Relaxed structures from a DFT study of an O vacancy near the interface of amorphous Al2O3 on bixbyite In2O3(001)

They can include metastable forms and reference structures, such as a clean host or a free molecule. Learned potentials proposed many of the starting structures, and made any amorphous part.

A reaction's end (Al44H2In48O137, charge +2), relaxed in HSE06:
231
Lattice="10.1571 0 0 0 10.1571 0 0 0 26.5713" pbc="T T T"
O 6.469 4.021 0.163
O 1.992 4.498 0.295
O 3.901 9.511 0.365
In 2.713 7.812 0.968
In 7.9 2.718 1.12
In 0.118 4.967 1.109
In 0.24 9.872 1.081
In 5.324 0.598 1.247
In 7.644 7.784 1.156
In 2.738 2.79 1.267
In 5.394 5.456 1.291
O 9.338 1.271 2.103
O 1.225 6.455 2.144
O 6.341 9.119 2.132
O 4.219 4.066 2.245
O 4.036 6.817 2.338
O 1.737 9.197 2.416
O 8.759 4.156 2.485
O 6.826 6.375 2.535
O 9.101 8.696 2.478
O 3.693 1.357 2.558
O 6.522 1.758 2.63
O 1.393 3.653 2.696
In 7.845 0.152 3.321
In 2.676 5.269 3.313
In 0.499 7.782 3.642
In 9.992 2.698 3.683
In 5.539 7.796 3.663
In 4.938 2.701 3.763
In 2.68 0.179 3.991
In 7.81 5.251 4.06
O 1.361 1.72 4.833
O 6.454 3.712 4.827
O 9.123 6.834 4.801
O 4.022 8.754 4.759
O 8.756 1.299 4.869
O 3.672 4.162 4.911
O 1.744 6.38 4.878
O 6.804 9.224 4.853
O 6.332 6.468 5.234
O 1.265 9.133 5.204
O 4.111 1.365 5.281
O 9.214 4.058 5.261
In 0.161 0.516 6.202
In 2.693 2.732 6.207
In 7.782 2.724 6.212
In 5.225 4.931 6.221
In 0.168 5.614 6.202
In 2.68 7.802 6.195
In 7.764 7.809 6.189
In 5.238 9.994 6.19
O 6.34 1.392 7.185
O 1.272 4.077 7.195
O 4.101 6.465 7.192
O 9.188 9.15 7.17
O 8.739 6.394 7.545
O 3.647 9.229 7.538
O 1.713 1.314 7.577
O 9.11 1.752 7.629
O 6.792 4.147 7.555
O 1.345 6.844 7.64
O 6.417 8.784 7.615
O 4.02 3.696 7.67
In 7.752 0.203 8.366
In 2.682 5.27 8.4
In 0.485 2.736 8.717
In 5.563 2.735 8.744
In 4.862 7.823 8.71
In 9.954 7.814 8.722
In 2.675 0.19 9.072
In 7.761 5.282 9.056
O 6.399 6.86 9.821
O 6.783 1.309 9.947
O 4.008 1.757 9.92
O 9.104 3.696 9.85
O 1.321 8.794 9.878
O 8.717 9.264 9.912
O 1.698 4.16 9.962
O 3.627 6.406 9.951
O 1.229 1.394 10.332
O 6.353 4.107 10.294
O 9.175 6.478 10.315
O 4.089 9.172 10.31
In 7.755 2.756 11.239
In 0.13 4.912 11.242
In 5.222 5.64 11.234
In 7.713 7.856 11.2
In 5.192 0.559 11.274
In 2.637 2.714 11.282
In 2.676 7.84 11.255
In 0.11 10.035 11.253
O 4.103 4.054 12.145
O 1.23 6.444 12.3
O 6.285 9.205 12.272
O 9.166 1.427 12.381
O 8.723 4.168 12.592
O 6.758 6.492 12.569
O 9.077 8.814 12.594
O 1.652 9.196 12.645
O 6.398 1.882 12.652
O 1.329 3.669 12.742
O 4.014 6.9 12.682
O 3.549 1.282 12.795
In 2.729 5.28 13.336
In 7.718 0.179 13.376
In 0.392 7.772 13.71
In 4.784 2.666 13.763
In 9.972 2.751 13.896
In 5.507 7.829 13.864
In 7.895 5.439 13.995
In 2.509 0.057 14.245
O 3.813 4.191 14.799
O 8.892 7.054 14.776
O 4.164 9.1 14.94
O 6.981 9.073 15.007
O 0.994 1.362 15.062
O 6.13 5.928 15.12
O 5.742 1.382 15.245
O 2.064 6.222 15.181
O 8.665 0.862 15.268
O 9.101 4.123 15.266
O 1.074 8.817 15.461
H 6.494 3.167 15.57
H 7.156 3.561 15.552
Al 8.02 8.019 15.962
Al 10.141 0.08 16.101
Al 4.668 0.185 16.083
Al 7.145 0.767 16.17
Al 2.916 4.85 16.192
O 3.251 1.145 16.271
O 1.45 3.8 16.297
Al 5.922 4.87 16.45
Al 10.047 4.684 16.65
Al 1.53 7.236 16.609
Al 1.812 2.045 16.721
O 9.085 9.013 16.984
O 10.133 6.404 17.104
O 4.556 4.083 17.179
O 7.036 7.456 17.31
O 5.948 10.034 17.289
O 7.401 4.818 17.414
O 0.624 0.961 17.548
O 2.738 6.046 17.53
O 7.355 1.886 17.581
O 1.392 8.322 18.093
O 9.639 3.795 18.199
O 2.336 2.785 18.408
Al 7.908 3.346 18.377
Al 9.801 8.131 18.434
Al 7.599 6.241 18.457
O 4.221 8.451 18.529
Al 4.067 3.143 18.617
Al 5.906 8.218 18.557
Al 6.481 0.811 18.809
Al 0.749 0.623 19.312
O 4.905 1.703 19.316
Al 0.908 3.505 19.274
Al 2.818 5.788 19.251
Al 2.707 8.661 19.256
O 6.16 6.559 19.389
O 8.883 6.927 19.475
O 6.807 9.367 19.556
O 6.858 3.85 19.691
O 4.013 4.512 19.745
O 9.698 9.495 19.651
O 2.418 0.179 19.802
O 1.426 4.986 19.992
O 7.675 1.4 20.098
O 0.253 2.125 20.159
O 2.473 7.209 20.286
Al 5.998 5.379 20.717
Al 8.209 9.823 20.704
Al 3.946 0.962 20.81
Al 6.559 2.567 20.99
Al 8.617 6.804 21.314
O 4.541 6.137 21.53
Al 9.318 2.231 21.625
O 3.178 2.471 21.557
Al 3.864 4.249 21.574
O 5.571 1.221 21.735
O 7.431 5.627 21.727
Al 1.69 6.201 21.668
O 5.566 3.898 21.811
O 7.865 8.367 21.811
O 3.804 9.474 21.791
O 9.204 0.503 22.041
O 10.107 6.184 22.046
O 7.831 2.932 22.146
Al 4.067 7.675 22.24
O 0.184 3.393 22.488
O 2.428 4.697 22.47
Al 1.854 2.85 22.788
O 1.536 0.97 22.936
O 2.437 7.381 22.856
Al 7.034 4.217 23.152
Al 2.983 10.141 23.215
Al 0.058 0.081 23.431
Al 10.039 4.959 23.42
Al 6.964 8.335 23.403
Al 5.762 1.2 23.494
O 5.254 7.794 23.58
O 0.16 8.58 23.972
O 6.951 10.062 23.996
O 4.144 0.934 24.13
O 6.209 2.744 24.18
O 8.513 4.699 24.194
O 6.205 5.415 24.175
O 8.003 7.42 24.456
O 1.691 3.214 24.559
O 0.949 5.883 24.554
Al 1.805 7.716 24.565
O 2.534 9.367 24.674
O 9.546 1.092 24.782
Al 4.892 6.374 24.9
O 4.138 4.594 25.203
Al 2.373 4.912 25.224
Al 7.554 5.846 25.271
Al 7.979 0.397 25.39
Al 9.497 7.821 25.426
O 3.185 6.815 25.481
Al 0.521 2.304 25.574
Al 5.291 3.289 25.584
Al 3.262 0.501 25.761
O 6.074 6.729 26.305
O 0.928 8.098 26.339
O 8.663 9.194 26.326
O 4.247 2.035 26.439
O 1.631 1.214 26.526
O 6.985 1.199 26.53
O 9.626 3.256 26.567
O 8.841 6.38 26.557
